Relaxed structures from a DFT study of HCOOH adsorbed on hydroxylated anatase TiO2(001), with 4.7 terminal OH per nm²

They can include metastable forms and reference structures, such as a clean host or a free molecule. Learned potentials proposed many of the starting structures, and made any amorphous part.

A slab (CH14O80Ti36), relaxed in r2SCAN+rVV10 with the first 63 atoms held:
131
Lattice="11.3252 0 0 0 11.3252 0 0 0 29" pbc="T T F"
H 8.209 0.358 5
H 1.219 0.565 5.51
H 5.074 3.08 5.616
O 7.602 0.597 5.709
H 11.316 2.146 5.725
O 0.296 0.587 5.818
O 3.492 0.589 5.821
H 3.692 1.567 5.768
H 7.426 2.144 5.76
O 11.254 3.138 5.788
O 4.137 3.077 5.883
O 7.269 3.125 5.881
O 0.017 5.879 6.621
O 3.733 5.895 6.627
O 7.56 5.909 6.598
O 11.28 9.149 6.622
O 3.805 9.166 6.598
O 7.571 9.197 6.658
Ti 11.31 4.165 7.205
Ti 3.755 10.856 7.22
Ti 7.536 10.867 7.233
Ti 3.772 4.221 7.28
Ti 7.527 4.213 7.252
Ti 11.322 10.812 7.269
Ti -0.001 7.499 7.414
Ti 3.772 7.538 7.405
Ti 7.549 7.511 7.417
O 9.453 11.131 7.65
O 5.666 11.151 7.643
O 1.909 3.917 7.657
O 9.411 4.004 7.693
O 5.644 4.198 7.778
O 5.663 7.532 7.775
O 9.434 7.519 7.785
O 1.884 7.566 7.78
O 1.871 10.9 7.752
O 3.765 3.738 9.233
O 7.541 3.722 9.218
O 11.323 3.737 9.187
O 7.551 11.246 9.197
O 11.315 11.25 9.237
O 3.781 11.277 9.204
O 3.774 7.502 9.328
O 7.546 7.479 9.333
O 11.324 7.494 9.337
Ti 1.874 3.714 9.639
Ti 9.431 3.734 9.633
Ti 5.655 11.305 9.639
Ti 9.438 11.298 9.65
Ti 5.659 3.75 9.663
Ti 1.887 7.501 9.727
Ti 5.658 7.518 9.728
Ti 9.437 7.51 9.728
Ti 1.89 11.271 9.658
O 1.877 1.839 10.058
O 5.665 1.846 10.059
O 9.434 1.844 10.06
O 1.883 5.615 10.093
O 5.657 5.631 10.125
O 9.435 5.617 10.103
O 1.894 9.389 10.119
O 5.66 9.404 10.093
O 9.427 9.398 10.096
O 1.888 11.289 11.648
O 5.652 11.296 11.621
O 9.438 11.29 11.629
O 1.875 3.724 11.674
O 5.668 3.729 11.691
O 9.421 3.726 11.682
O 1.879 7.509 11.675
O 5.653 7.521 11.695
O 9.43 7.506 11.69
Ti 1.884 9.411 12.039
Ti 5.653 9.417 12.029
Ti 9.435 9.409 12.027
Ti 5.659 1.843 12.098
Ti 1.892 1.852 12.1
Ti 9.438 1.851 12.096
Ti 1.874 5.606 12.1
Ti 5.649 5.595 12.116
Ti 9.429 5.59 12.126
O 3.77 9.425 12.433
O 7.545 9.426 12.42
O 11.321 9.402 12.428
O 3.775 1.846 12.539
O 7.554 1.823 12.52
O 11.322 1.825 12.522
O 3.769 5.625 12.527
O 7.532 5.645 12.571
O 11.309 5.608 12.552
O 1.875 1.611 14.049
O 5.679 1.56 14.032
O 1.887 5.98 14.009
O 1.88 9.392 13.993
O 5.663 9.433 13.979
O 9.431 9.397 13.973
O 9.44 1.588 14.054
O 5.626 5.782 14.106
O 9.426 5.804 14.097
Ti 7.546 9.403 14.334
Ti 11.319 9.382 14.347
Ti 3.77 9.424 14.354
Ti 0.01 1.378 14.492
Ti 3.78 1.414 14.53
Ti 7.544 1.383 14.491
Ti 3.763 6.093 14.495
Ti 7.535 6.06 14.533
Ti 11.324 6.066 14.527
O 7.538 7.747 15.109
O 3.799 7.766 15.121
O 7.581 11.036 15.136
O 11.303 11.037 15.126
O 11.29 7.759 15.15
O 3.761 11.039 15.158
O 0.022 2.474 15.95
O 3.829 2.468 15.923
O 7.527 2.513 15.908
H 0.195 4.018 15.94
O 0.222 5.021 15.947
H 3.768 3.46 16.011
H 7.315 4.067 15.951
O 3.457 5.008 15.954
O 7.473 5.053 16.039
H 2.535 5.039 16.264
H 8.226 2.577 16.602
H 10.707 2.413 16.687
H 8.299 5.144 17.351
O 9.418 3.053 17.738
O 8.905 5.202 18.169
C 9.566 4.107 18.353
H 10.307 4.194 19.156

A slab (CH14O80Ti36), relaxed in r2SCAN+rVV10 with the first 63 atoms held:
131
Lattice="11.3252 0 0 0 11.3252 0 0 0 29" pbc="T T F"
H 8.209 0.358 5
H 1.219 0.565 5.51
H 5.074 3.08 5.616
O 7.602 0.597 5.709
H 11.316 2.146 5.725
O 0.296 0.587 5.818
O 3.492 0.589 5.821
H 3.692 1.567 5.768
H 7.426 2.144 5.76
O 11.254 3.138 5.788
O 4.137 3.077 5.883
O 7.269 3.125 5.881
O 0.017 5.879 6.621
O 3.733 5.895 6.627
O 7.56 5.909 6.598
O 11.28 9.149 6.622
O 3.805 9.166 6.598
O 7.571 9.197 6.658
Ti 11.31 4.165 7.205
Ti 3.755 10.856 7.22
Ti 7.536 10.867 7.233
Ti 3.772 4.221 7.28
Ti 7.527 4.213 7.252
Ti 11.322 10.812 7.269
Ti -0.001 7.499 7.414
Ti 3.772 7.538 7.405
Ti 7.549 7.511 7.417
O 9.453 11.131 7.65
O 5.666 11.151 7.643
O 1.909 3.917 7.657
O 9.411 4.004 7.693
O 5.644 4.198 7.778
O 5.663 7.532 7.775
O 9.434 7.519 7.785
O 1.884 7.566 7.78
O 1.871 10.9 7.752
O 3.765 3.738 9.233
O 7.541 3.722 9.218
O 11.323 3.737 9.187
O 7.551 11.246 9.197
O 11.315 11.25 9.237
O 3.781 11.277 9.204
O 3.774 7.502 9.328
O 7.546 7.479 9.333
O 11.324 7.494 9.337
Ti 1.874 3.714 9.639
Ti 9.431 3.734 9.633
Ti 5.655 11.305 9.639
Ti 9.438 11.298 9.65
Ti 5.659 3.75 9.663
Ti 1.887 7.501 9.727
Ti 5.658 7.518 9.728
Ti 9.437 7.51 9.728
Ti 1.89 11.271 9.658
O 1.877 1.839 10.058
O 5.665 1.846 10.059
O 9.434 1.844 10.06
O 1.883 5.615 10.093
O 5.657 5.631 10.125
O 9.435 5.617 10.103
O 1.894 9.389 10.119
O 5.66 9.404 10.093
O 9.427 9.398 10.096
O 5.639 11.283 11.607
O 9.475 11.292 11.649
O 1.902 3.723 11.663
O 5.662 3.721 11.695
O 9.379 3.727 11.66
O 1.879 7.511 11.669
O 5.658 7.521 11.699
O 9.453 7.505 11.69
O 1.864 11.293 11.663
Ti 1.872 9.413 12.047
Ti 5.674 9.41 12.037
Ti 5.644 1.826 12.078
Ti 1.881 1.864 12.099
Ti 9.415 1.87 12.082
Ti 1.884 5.611 12.084
Ti 5.66 5.59 12.119
Ti 9.409 5.595 12.11
Ti 9.488 9.411 12.057
O 3.775 9.415 12.445
O 7.573 9.416 12.428
O 3.756 1.824 12.528
O 7.538 1.773 12.481
O 11.307 1.874 12.511
O 11.314 5.548 12.506
O 3.774 5.629 12.523
O 0.021 9.369 12.503
O 7.524 5.642 12.562
O 5.663 1.473 13.983
O 1.884 6.027 13.976
O 1.89 9.386 14.01
O 9.468 9.351 14.005
O 5.679 9.465 13.987
O 1.87 1.767 14.09
O 9.384 1.854 14.072
O 5.62 5.773 14.117
O 9.432 5.772 14.058
Ti 7.591 9.394 14.334
Ti 3.803 9.431 14.352
Ti 3.776 1.432 14.513
Ti 7.541 1.407 14.46
Ti 11.3 1.538 14.47
Ti 11.312 5.99 14.451
Ti 3.761 6.099 14.477
Ti 0.061 9.394 14.479
Ti 7.54 6.04 14.56
O 11.147 11.191 14.875
O 11.221 7.662 15.131
O 3.802 7.777 15.129
O 7.531 7.755 15.118
O 3.728 11.069 15.14
O 7.639 11.066 15.095
O 4.06 2.49 15.914
O 7.194 2.495 15.912
O 0.272 4.969 15.877
O 3.391 4.971 15.89
H 3.849 3.467 15.977
O 7.59 5.049 16.01
O 11.253 2.47 16.09
H 0.104 3.993 16.055
H 7.525 4.057 16.057
H 2.444 4.946 16.121
H 6.254 2.488 16.172
O 0.95 9.671 16.541
H 0.376 7.443 16.707
H 10.649 2.186 16.783
C 1.198 8.915 17.474
O 0.846 7.667 17.561
H 1.76 9.264 18.346

A slab (CH14O80Ti36), relaxed in r2SCAN+rVV10 with the first 63 atoms held:
131
Lattice="11.3252 0 0 0 11.3252 0 0 0 29" pbc="T T F"
H 8.209 0.358 5
H 1.219 0.565 5.51
H 5.074 3.08 5.616
O 7.602 0.597 5.709
H 11.316 2.146 5.725
O 0.296 0.587 5.818
O 3.492 0.589 5.821
H 3.692 1.567 5.768
H 7.426 2.144 5.76
O 11.254 3.138 5.788
O 4.137 3.077 5.883
O 7.269 3.125 5.881
O 0.017 5.879 6.621
O 3.733 5.895 6.627
O 7.56 5.909 6.598
O 11.28 9.149 6.622
O 3.805 9.166 6.598
O 7.571 9.197 6.658
Ti 11.31 4.165 7.205
Ti 3.755 10.856 7.22
Ti 7.536 10.867 7.233
Ti 3.772 4.221 7.28
Ti 7.527 4.213 7.252
Ti 11.322 10.812 7.269
Ti -0.001 7.499 7.414
Ti 3.772 7.538 7.405
Ti 7.549 7.511 7.417
O 9.453 11.131 7.65
O 5.666 11.151 7.643
O 1.909 3.917 7.657
O 9.411 4.004 7.693
O 5.644 4.198 7.778
O 5.663 7.532 7.775
O 9.434 7.519 7.785
O 1.884 7.566 7.78
O 1.871 10.9 7.752
O 3.765 3.738 9.233
O 7.541 3.722 9.218
O 11.323 3.737 9.187
O 7.551 11.246 9.197
O 11.315 11.25 9.237
O 3.781 11.277 9.204
O 3.774 7.502 9.328
O 7.546 7.479 9.333
O 11.324 7.494 9.337
Ti 1.874 3.714 9.639
Ti 9.431 3.734 9.633
Ti 5.655 11.305 9.639
Ti 9.438 11.298 9.65
Ti 5.659 3.75 9.663
Ti 1.887 7.501 9.727
Ti 5.658 7.518 9.728
Ti 9.437 7.51 9.728
Ti 1.89 11.271 9.658
O 1.877 1.839 10.058
O 5.665 1.846 10.059
O 9.434 1.844 10.06
O 1.883 5.615 10.093
O 5.657 5.631 10.125
O 9.435 5.617 10.103
O 1.894 9.389 10.119
O 5.66 9.404 10.093
O 9.427 9.398 10.096
O 5.642 11.284 11.597
O 9.438 11.297 11.637
O 1.866 3.724 11.673
O 5.671 3.723 11.693
O 9.429 3.726 11.68
O 1.886 7.512 11.671
O 5.659 7.517 11.7
O 9.426 7.508 11.69
O 1.885 11.294 11.655
Ti 1.882 9.413 12.041
Ti 5.652 9.407 12.032
Ti 9.431 9.414 12.03
Ti 5.65 1.823 12.076
Ti 1.88 1.859 12.106
Ti 9.436 1.863 12.1
Ti 1.88 5.612 12.096
Ti 5.665 5.584 12.123
Ti 9.435 5.599 12.128
O 3.768 9.421 12.439
O 7.541 9.433 12.424
O 11.319 9.399 12.427
O 7.549 1.824 12.511
O 11.314 1.821 12.548
O 3.763 1.858 12.527
O 3.779 5.618 12.53
O 11.319 5.61 12.544
O 7.54 5.632 12.579
O 5.66 1.355 13.948
O 1.896 6.03 13.99
O 1.877 9.395 13.994
O 9.429 9.403 13.973
O 5.659 9.451 13.983
O 1.886 1.672 14.082
O 9.412 1.682 14.093
O 5.636 5.758 14.124
O 9.446 5.828 14.087
Ti 7.543 9.408 14.344
Ti 11.316 9.401 14.348
Ti 3.769 9.42 14.36
Ti 0.001 1.422 14.526
Ti 3.789 1.397 14.497
Ti 7.533 1.382 14.464
Ti 0.012 6.09 14.518
Ti 3.769 6.088 14.487
Ti 7.551 6.05 14.553
O 7.532 7.748 15.108
O 3.813 7.762 15.122
O 7.591 11.042 15.143
O 11.294 11.066 15.112
O 11.292 7.78 15.154
O 3.725 11.043 15.166
O 4.122 2.509 15.844
O 7.099 2.559 15.799
H 3.855 3.472 15.939
H 0.222 4.032 15.927
O 0.287 5.034 15.92
O 3.407 4.963 15.906
O 0.008 2.5 15.98
H 6.145 2.559 16.021
H 7.505 4.069 16.041
O 7.599 5.066 16.058
H 2.473 4.981 16.182
H 10.653 2.563 16.698
H 8.44 5.345 17.438
O 9.562 3.323 17.697
O 9.057 5.441 18.223
C 9.739 4.334 18.353
H 10.496 4.413 19.144

A slab (CH14O80Ti36), relaxed in r2SCAN+rVV10 with the first 63 atoms held:
131
Lattice="11.3252 0 0 0 11.3252 0 0 0 29" pbc="T T F"
H 8.209 0.358 5
H 1.219 0.565 5.51
H 5.074 3.08 5.616
O 7.602 0.597 5.709
H 11.316 2.146 5.725
O 0.296 0.587 5.818
O 3.492 0.589 5.821
H 3.692 1.567 5.768
H 7.426 2.144 5.76
O 11.254 3.138 5.788
O 4.137 3.077 5.883
O 7.269 3.125 5.881
O 0.017 5.879 6.621
O 3.733 5.895 6.627
O 7.56 5.909 6.598
O 11.28 9.149 6.622
O 3.805 9.166 6.598
O 7.571 9.197 6.658
Ti 11.31 4.165 7.205
Ti 3.755 10.856 7.22
Ti 7.536 10.867 7.233
Ti 3.772 4.221 7.28
Ti 7.527 4.213 7.252
Ti 11.322 10.812 7.269
Ti -0.001 7.499 7.414
Ti 3.772 7.538 7.405
Ti 7.549 7.511 7.417
O 9.453 11.131 7.65
O 5.666 11.151 7.643
O 1.909 3.917 7.657
O 9.411 4.004 7.693
O 5.644 4.198 7.778
O 5.663 7.532 7.775
O 9.434 7.519 7.785
O 1.884 7.566 7.78
O 1.871 10.9 7.752
O 3.765 3.738 9.233
O 7.541 3.722 9.218
O 11.323 3.737 9.187
O 7.551 11.246 9.197
O 11.315 11.25 9.237
O 3.781 11.277 9.204
O 3.774 7.502 9.328
O 7.546 7.479 9.333
O 11.324 7.494 9.337
Ti 1.874 3.714 9.639
Ti 9.431 3.734 9.633
Ti 5.655 11.305 9.639
Ti 9.438 11.298 9.65
Ti 5.659 3.75 9.663
Ti 1.887 7.501 9.727
Ti 5.658 7.518 9.728
Ti 9.437 7.51 9.728
Ti 1.89 11.271 9.658
O 1.877 1.839 10.058
O 5.665 1.846 10.059
O 9.434 1.844 10.06
O 1.883 5.615 10.093
O 5.657 5.631 10.125
O 9.435 5.617 10.103
O 1.894 9.389 10.119
O 5.66 9.404 10.093
O 9.427 9.398 10.096
O 5.658 11.287 11.613
O 9.403 11.292 11.648
O 1.875 3.721 11.672
O 5.64 3.722 11.687
O 9.48 3.726 11.66
O 1.885 7.516 11.669
O 5.669 7.516 11.7
O 9.407 7.505 11.69
O 1.892 11.289 11.655
Ti 1.866 9.413 12.045
Ti 5.665 9.409 12.037
Ti 5.652 1.831 12.08
Ti 1.891 1.859 12.097
Ti 9.446 1.87 12.081
Ti 1.892 5.615 12.089
Ti 5.67 5.586 12.116
Ti 9.458 5.596 12.111
Ti 9.371 9.41 12.058
O 3.761 9.406 12.445
O 11.292 9.39 12.431
O 0.004 1.766 12.52
O 3.762 1.826 12.532
O 7.559 1.863 12.476
O 0.018 5.619 12.526
O 3.784 5.627 12.522
O 7.556 5.569 12.544
O 7.516 9.398 12.498
O 5.678 1.502 13.983
O 1.911 6.039 13.987
O 1.859 9.417 14
O 9.398 9.36 14.002
O 5.644 9.478 13.989
O 1.878 1.752 14.098
O 9.443 1.863 14.073
O 5.644 5.773 14.103
O 9.48 5.782 14.06
Ti 11.266 9.397 14.33
Ti 7.576 1.495 14.433
Ti 3.737 9.437 14.354
Ti 3.795 1.438 14.518
Ti 0.012 1.457 14.497
Ti 7.59 5.973 14.508
Ti 0.031 6.081 14.508
Ti 3.785 6.106 14.476
Ti 7.465 9.418 14.48
O 7.765 11.161 14.958
O 7.614 7.668 15.1
O 3.828 7.784 15.127
O 11.299 7.776 15.14
O 3.722 11.077 15.143
O 11.253 11.108 15.052
O 4.056 2.49 15.924
O 7.212 2.511 15.945
O 0.298 5.02 15.906
O 3.43 4.983 15.897
O 11.293 2.483 16.049
H 3.861 3.47 15.986
H 0.156 4.035 16.009
O 7.613 5.039 16.001
H 7.518 4.048 16.091
H 2.487 4.979 16.146
H 6.277 2.473 16.213
O 6.486 9.624 16.518
H 10.604 2.29 16.696
H 7.257 7.447 16.77
C 6.333 8.89 17.486
O 6.806 7.687 17.624
H 5.756 9.222 18.356

A slab (CH14O80Ti36), relaxed in r2SCAN+rVV10 with the first 63 atoms held:
131
Lattice="11.3252 0 0 0 11.3252 0 0 0 29" pbc="T T F"
H 8.209 0.358 5
H 1.219 0.565 5.51
H 5.074 3.08 5.616
O 7.602 0.597 5.709
H 11.316 2.146 5.725
O 0.296 0.587 5.818
O 3.492 0.589 5.821
H 3.692 1.567 5.768
H 7.426 2.144 5.76
O 11.254 3.138 5.788
O 4.137 3.077 5.883
O 7.269 3.125 5.881
O 0.017 5.879 6.621
O 3.733 5.895 6.627
O 7.56 5.909 6.598
O 11.28 9.149 6.622
O 3.805 9.166 6.598
O 7.571 9.197 6.658
Ti 11.31 4.165 7.205
Ti 3.755 10.856 7.22
Ti 7.536 10.867 7.233
Ti 3.772 4.221 7.28
Ti 7.527 4.213 7.252
Ti 11.322 10.812 7.269
Ti -0.001 7.499 7.414
Ti 3.772 7.538 7.405
Ti 7.549 7.511 7.417
O 9.453 11.131 7.65
O 5.666 11.151 7.643
O 1.909 3.917 7.657
O 9.411 4.004 7.693
O 5.644 4.198 7.778
O 5.663 7.532 7.775
O 9.434 7.519 7.785
O 1.884 7.566 7.78
O 1.871 10.9 7.752
O 3.765 3.738 9.233
O 7.541 3.722 9.218
O 11.323 3.737 9.187
O 7.551 11.246 9.197
O 11.315 11.25 9.237
O 3.781 11.277 9.204
O 3.774 7.502 9.328
O 7.546 7.479 9.333
O 11.324 7.494 9.337
Ti 1.874 3.714 9.639
Ti 9.431 3.734 9.633
Ti 5.655 11.305 9.639
Ti 9.438 11.298 9.65
Ti 5.659 3.75 9.663
Ti 1.887 7.501 9.727
Ti 5.658 7.518 9.728
Ti 9.437 7.51 9.728
Ti 1.89 11.271 9.658
O 1.877 1.839 10.058
O 5.665 1.846 10.059
O 9.434 1.844 10.06
O 1.883 5.615 10.093
O 5.657 5.631 10.125
O 9.435 5.617 10.103
O 1.894 9.389 10.119
O 5.66 9.404 10.093
O 9.427 9.398 10.096
O 5.649 11.286 11.603
O 9.44 11.298 11.64
O 1.879 3.721 11.672
O 5.662 3.721 11.694
O 9.429 3.727 11.68
O 1.906 7.507 11.679
O 5.66 7.515 11.701
O 9.414 7.515 11.675
O 1.882 11.294 11.657
Ti 1.889 9.41 12.037
Ti 5.658 9.409 12.03
Ti 9.429 9.418 12.025
Ti 5.65 1.826 12.083
Ti 1.872 1.855 12.115
Ti 9.445 1.868 12.103
Ti 1.891 5.601 12.101
Ti 5.665 5.585 12.129
Ti 9.43 5.606 12.108
O 3.775 9.431 12.434
O 7.542 9.426 12.426
O 11.321 9.394 12.413
O 3.76 1.843 12.537
O 7.552 1.816 12.514
O 0.001 5.621 12.502
O 11.313 1.826 12.552
O 3.786 5.615 12.557
O 7.536 5.61 12.577
O 5.665 1.402 13.97
O 1.891 5.94 14.028
O 9.447 5.955 14.024
O 1.884 9.384 13.984
O 5.66 9.439 13.986
O 9.432 9.382 13.971
O 1.879 1.688 14.096
O 9.414 1.721 14.102
O 5.651 5.755 14.141
Ti 7.546 9.396 14.346
Ti 11.32 9.413 14.328
Ti 3.772 9.414 14.352
Ti 3.783 1.399 14.506
Ti 7.542 1.383 14.466
Ti 0.003 6.138 14.465
Ti 3.776 6.063 14.525
Ti 0 1.441 14.564
Ti 7.563 6.053 14.554
O 3.793 7.746 15.113
O 7.524 7.756 15.134
O 7.6 11.043 15.128
O 11.313 11.052 15.083
O 11.324 7.787 15.157
O 3.725 11.036 15.154
O 4.079 2.482 15.882
O 7.157 2.536 15.854
O 0.017 5.071 15.88
H 3.9 3.467 15.966
H 7.548 4.047 15.993
O 3.548 4.978 15.996
O 7.774 5.024 16.003
O 11.256 2.304 16.117
H 6.218 2.516 16.12
H 10.58 2.856 16.567
H 2.755 5.005 16.561
H 9.351 4.662 17.169
C 11.271 4.979 17.27
H 1.051 3.438 17.375
O 10.124 4.236 17.592
O 1.068 4.338 17.75
H 11.242 5.98 17.712

A slab (H12O78Ti36), relaxed in r2SCAN+rVV10 with the first 63 atoms held:
126
Lattice="11.3252 0 0 0 11.3252 0 0 0 29" pbc="T T F"
H 8.209 0.358 5
H 1.219 0.565 5.51
H 5.074 3.08 5.616
O 7.602 0.597 5.709
H 11.316 2.146 5.725
O 0.296 0.587 5.818
O 3.492 0.589 5.821
H 3.692 1.567 5.768
H 7.426 2.144 5.76
O 11.254 3.138 5.788
O 4.137 3.077 5.883
O 7.269 3.125 5.881
O 0.017 5.879 6.621
O 3.733 5.895 6.627
O 7.56 5.909 6.598
O 11.28 9.149 6.622
O 3.805 9.166 6.598
O 7.571 9.197 6.658
Ti 11.31 4.165 7.205
Ti 3.755 10.856 7.22
Ti 7.536 10.867 7.233
Ti 3.772 4.221 7.28
Ti 7.527 4.213 7.252
Ti 11.322 10.812 7.269
Ti -0.001 7.499 7.414
Ti 3.772 7.538 7.405
Ti 7.549 7.511 7.417
O 9.453 11.131 7.65
O 5.666 11.151 7.643
O 1.909 3.917 7.657
O 9.411 4.004 7.693
O 5.644 4.198 7.778
O 5.663 7.532 7.775
O 9.434 7.519 7.785
O 1.884 7.566 7.78
O 1.871 10.9 7.752
O 3.765 3.738 9.233
O 7.541 3.722 9.218
O 11.323 3.737 9.187
O 7.551 11.246 9.197
O 11.315 11.25 9.237
O 3.781 11.277 9.204
O 3.774 7.502 9.328
O 7.546 7.479 9.333
O 11.324 7.494 9.337
Ti 1.874 3.714 9.639
Ti 9.431 3.734 9.633
Ti 5.655 11.305 9.639
Ti 9.438 11.298 9.65
Ti 5.659 3.75 9.663
Ti 1.887 7.501 9.727
Ti 5.658 7.518 9.728
Ti 9.437 7.51 9.728
Ti 1.89 11.271 9.658
O 1.877 1.839 10.058
O 5.665 1.846 10.059
O 9.434 1.844 10.06
O 1.883 5.615 10.093
O 5.657 5.631 10.125
O 9.435 5.617 10.103
O 1.894 9.389 10.119
O 5.66 9.404 10.093
O 9.427 9.398 10.096
O 5.654 11.3 11.63
O 9.44 11.287 11.626
O 1.884 3.719 11.674
O 5.665 3.725 11.69
O 9.42 3.721 11.682
O 1.885 7.509 11.671
O 5.655 7.52 11.694
O 9.431 7.505 11.69
O 1.893 11.289 11.652
Ti 1.89 9.409 12.037
Ti 5.659 9.42 12.029
Ti 9.434 9.408 12.027
Ti 1.895 1.853 12.105
Ti 5.659 1.853 12.103
Ti 9.437 1.851 12.084
Ti 1.879 5.607 12.098
Ti 5.657 5.603 12.122
Ti 9.421 5.593 12.127
O -0.001 9.379 12.425
O 3.773 9.409 12.429
O 7.549 9.399 12.418
O 0 1.806 12.513
O 7.55 1.796 12.518
O 3.768 5.614 12.528
O 11.314 5.591 12.544
O 3.779 1.822 12.557
O 7.533 5.62 12.573
O 9.446 1.616 14.036
O 1.887 6.024 13.997
O 1.885 9.419 13.99
O 5.664 9.469 13.975
O 9.438 9.45 13.976
O 1.863 1.676 14.072
O 5.689 1.687 14.083
O 5.62 5.834 14.097
O 9.437 5.841 14.078
Ti 3.776 9.443 14.349
Ti 7.548 9.411 14.337
Ti 11.324 9.388 14.338
Ti 7.541 1.413 14.495
Ti 11.316 1.393 14.483
Ti 3.763 6.118 14.488
Ti 11.322 6.073 14.505
Ti 3.773 1.451 14.552
Ti 7.538 6.067 14.556
O 3.798 7.796 15.122
O 7.539 7.788 15.122
O 11.295 7.776 15.138
O 0.024 11.067 15.111
O 3.764 11.076 15.145
O 7.565 11.073 15.119
O 0.212 4.995 15.897
O 3.441 5.021 15.931
O 11.172 2.434 16.032
O 3.774 2.466 15.985
O 7.771 2.506 15.965
H 3.752 3.46 16.047
H 0.028 4.021 15.989
O 7.502 5.068 15.993
H 7.501 4.075 16.064
H 2.51 5.043 16.212
H 8.657 2.46 16.354
H 0.365 2.125 16.786
